Relaxed surfaces of K2MgO2 (Ibam)

Miller indices refer to the conventional cell with roughly a = 6.0 Å, b = 10.5 Å, c = 5.5 Å. A slab's termination, or an adsorbate's site, needn't be the most stable one. Unless it was free, the lattice is the bulk crystal's, which may come from another functional.

A (010) slab (12 K, 6 Mg and 12 O atoms), relaxed in r2SCAN:
30
Lattice="5.4134 0 0 0 5.9721 0 0 0 29.1978" pbc="T T F"
K 2.707 0.839 7.824
K 0 5.133 7.824
O 0 1.834 8.465
O 2.707 4.138 8.465
Mg 1.353 2.986 9.389
Mg 4.06 2.986 9.389
O 2.707 1.898 10.357
O 0 4.075 10.357
K 0 0.75 11.002
K 2.707 5.222 11.002
K 2.707 2.227 12.983
K 0 3.745 12.983
O 0 1.082 13.617
O 2.707 4.89 13.617
Mg 1.353 0 14.599
Mg 4.06 0 14.599
O 2.707 1.082 15.58
O 0 4.89 15.58
K 0 2.227 16.215
K 2.707 3.745 16.215
K 2.707 0.75 18.196
K 0 5.222 18.196
O 0 1.898 18.841
O 2.707 4.075 18.841
Mg 1.353 2.986 19.808
Mg 4.06 2.986 19.808
O 2.707 1.834 20.733
O 0 4.138 20.733
K 0 0.839 21.374
K 2.707 5.133 21.374

A (121) slab (16 K, 8 Mg and 16 O atoms), relaxed in r2SCAN:
40
Lattice="6.5852 0 0 0.483 8.046 0 0 0 27.8648" pbc="T T F"
K 4.692 7.07 7.743
K 1.319 4.856 7.984
Mg 4.78 2.729 8.516
O 5.486 0.995 8.681
O 5.559 4.474 8.999
O 2.968 3.153 9.061
K 1.496 0.925 9.338
O 2.869 6.44 9.487
Mg 3.791 4.755 9.884
K 5.716 7.13 10.583
K 1.001 3.84 10.97
K 4.499 2.057 11.384
Mg 2.658 6.606 11.487
O 3.557 4.844 11.846
O 2.921 0.217 12.299
O 0.878 6.8 12.361
O 6.714 2.207 12.816
Mg 1.103 0.497 13.048
K 5.769 4.855 13.346
K 2.802 2.971 13.822
K 5.345 7.862 14.042
K 2.378 5.978 14.519
Mg 6.561 2.29 14.816
O 0.95 0.58 15.049
O 0.683 4.032 15.503
O 4.744 2.57 15.566
O 4.591 5.989 16.018
Mg 5.489 4.227 16.378
K 3.165 0.73 16.48
K 0.561 6.992 16.894
K 2.431 3.702 17.282
Mg 4.356 6.078 17.981
O 5.278 4.392 18.378
K 6.168 1.862 18.527
O 5.179 7.68 18.803
O 2.588 6.358 18.865
O 2.178 1.791 19.184
Mg 2.884 0.058 19.349
K 6.828 5.977 19.881
K 3.455 3.763 20.122

A (211) slab (20 K, 10 Mg and 20 O atoms), relaxed in r2SCAN:
50
Lattice="6.5852 0 0 0.5731 10.082 0 0 0 27.0574" pbc="T T F"
K 3.168 1.332 7.947
K 5.258 4.362 8.132
Mg 6.789 8.719 8.098
O 1.898 9.598 8.163
O 6.253 6.91 8.305
K 1.717 5.363 8.35
O 0.692 2.919 8.621
K 3.807 7.982 8.662
O 5.208 0.051 9.028
Mg 0.398 1.017 9.067
O 3.444 3.986 10.114
Mg 1.639 3.116 10.34
K 5.711 6.087 10.788
O 1.255 1.258 10.918
K 0.989 8.66 10.94
O 3.124 7.201 11.104
K 4.081 9.883 11.137
K 5.305 2.434 11.195
Mg 2.821 5.293 11.495
O 1.001 4.488 11.645
Mg 3.942 7.367 12.911
O 5.746 8.225 12.899
K 2.454 2.795 13.299
O 3.686 5.43 13.32
K 0.647 0.307 13.393
O 4.642 1.422 13.737
K 1.095 6.545 13.664
K 5.873 4.057 13.759
Mg 4.959 9.567 14.146
O 3.154 8.709 14.158
O 0.741 2.364 15.412
Mg 5.506 1.56 15.563
K 3.022 4.418 15.862
K 4.819 7.051 15.921
O 5.776 9.733 15.953
O 0.487 5.594 16.14
K 1.326 8.274 16.117
K 2.616 0.765 16.269
Mg 6.689 3.737 16.717
O 4.883 2.867 16.943
Mg 1.344 5.835 17.99
O 3.119 6.801 18.029
O 1.05 3.933 18.436
K 5.093 8.953 18.395
K 6.61 1.489 18.707
O 2.647 10.024 18.753
K 3.069 2.49 18.925
O 0.417 7.336 18.894
Mg 2.111 8.215 18.96
K 5.159 5.52 19.111

A (231) slab (20 K, 10 Mg and 20 O atoms), relaxed in r2SCAN with the first 22 atoms held:
50
Lattice="6.5852 0 0 -1.7421 12.2414 0 0 0 27.2125" pbc="T T F"
O 2.92 1.879 11.355
O 0.384 0.465 11.68
O 1.312 10.693 11.82
Mg 1.096 2.29 12.04
K 2.824 4.82 11.972
K 2.398 7.892 11.957
Mg -0.017 4.526 13.084
K 4.84 1.995 13.152
K 3.524 11.165 13.167
O 4.61 8.364 13.304
O 0.695 6.35 13.444
O 4.744 4.937 13.769
O 0.829 2.923 13.909
K 1.915 0.122 14.046
Mg 5.456 6.761 14.128
K 0.599 9.292 14.061
K 2.615 6.466 15.241
Mg 4.343 8.997 15.173
K 3.041 3.394 15.255
O 4.127 0.594 15.392
O -1.53 10.822 15.532
O 2.519 9.408 15.857
K -0.802 9.303 8.004
K 1.565 4.197 9.116
Mg 2.674 7.612 9.159
O 0.298 11.323 9.205
O 3.453 9.38 9.396
K 4.269 11.961 9.419
O 3.379 5.896 9.605
O 0.868 8.143 9.596
Mg 1.586 10.012 9.918
K 4.678 3.158 10.004
K -0.784 6.482 10.779
Mg 2.217 0.059 10.926
O 0.201 3.889 11.22
K -1.128 9.642 11.224
K -0.018 1.645 15.988
O 5.238 7.398 15.993
Mg 3.222 11.228 16.287
K -0.362 4.804 16.434
K 0.761 8.129 17.208
Mg 3.853 1.275 17.294
O 4.571 3.143 17.616
O 2.06 5.391 17.608
O 1.986 1.907 17.816
K -0.572 11.568 17.794
O 3.399 12.205 18.007
Mg 2.765 3.675 18.053
K 3.874 7.09 18.096
K 6.241 1.984 19.209

A (010) slab (16 K, 8 Mg and 16 O atoms), relaxed in r2SCAN with the first 16 atoms held:
40
Lattice="5.4134 0 0 0 5.9721 0 0 0 34.4056" pbc="T T F"
O 0 1.079 13.614
O 2.707 4.893 13.614
Mg 1.353 0 14.599
Mg 4.06 0 14.599
O 2.707 1.079 15.583
O 0 4.893 15.583
K 0 2.229 16.21
K 2.707 3.743 16.21
K 2.707 0.757 18.196
K 0 5.215 18.196
O 0 1.907 18.822
O 2.707 4.065 18.822
Mg 1.353 2.986 19.807
Mg 4.06 2.986 19.807
O 2.707 1.907 20.791
O 0 4.065 20.791
K 2.707 0.839 7.824
K 0 5.133 7.824
O 0 1.834 8.465
O 2.707 4.138 8.465
Mg 1.353 2.986 9.389
Mg 4.06 2.986 9.389
O 2.707 1.898 10.357
O 0 4.075 10.357
K 0 0.75 11.002
K 2.707 5.222 11.002
K 2.707 2.227 12.983
K 0 3.745 12.983
K 0 0.759 21.423
K 2.707 5.213 21.423
K 2.707 2.236 23.404
K 0 3.736 23.404
O 0 1.089 24.049
O 2.707 4.884 24.049
Mg 1.353 0 25.016
Mg 4.06 0 25.016
O 2.707 1.152 25.94
O 0 4.82 25.94
K 0 2.147 26.582
K 2.707 3.825 26.582
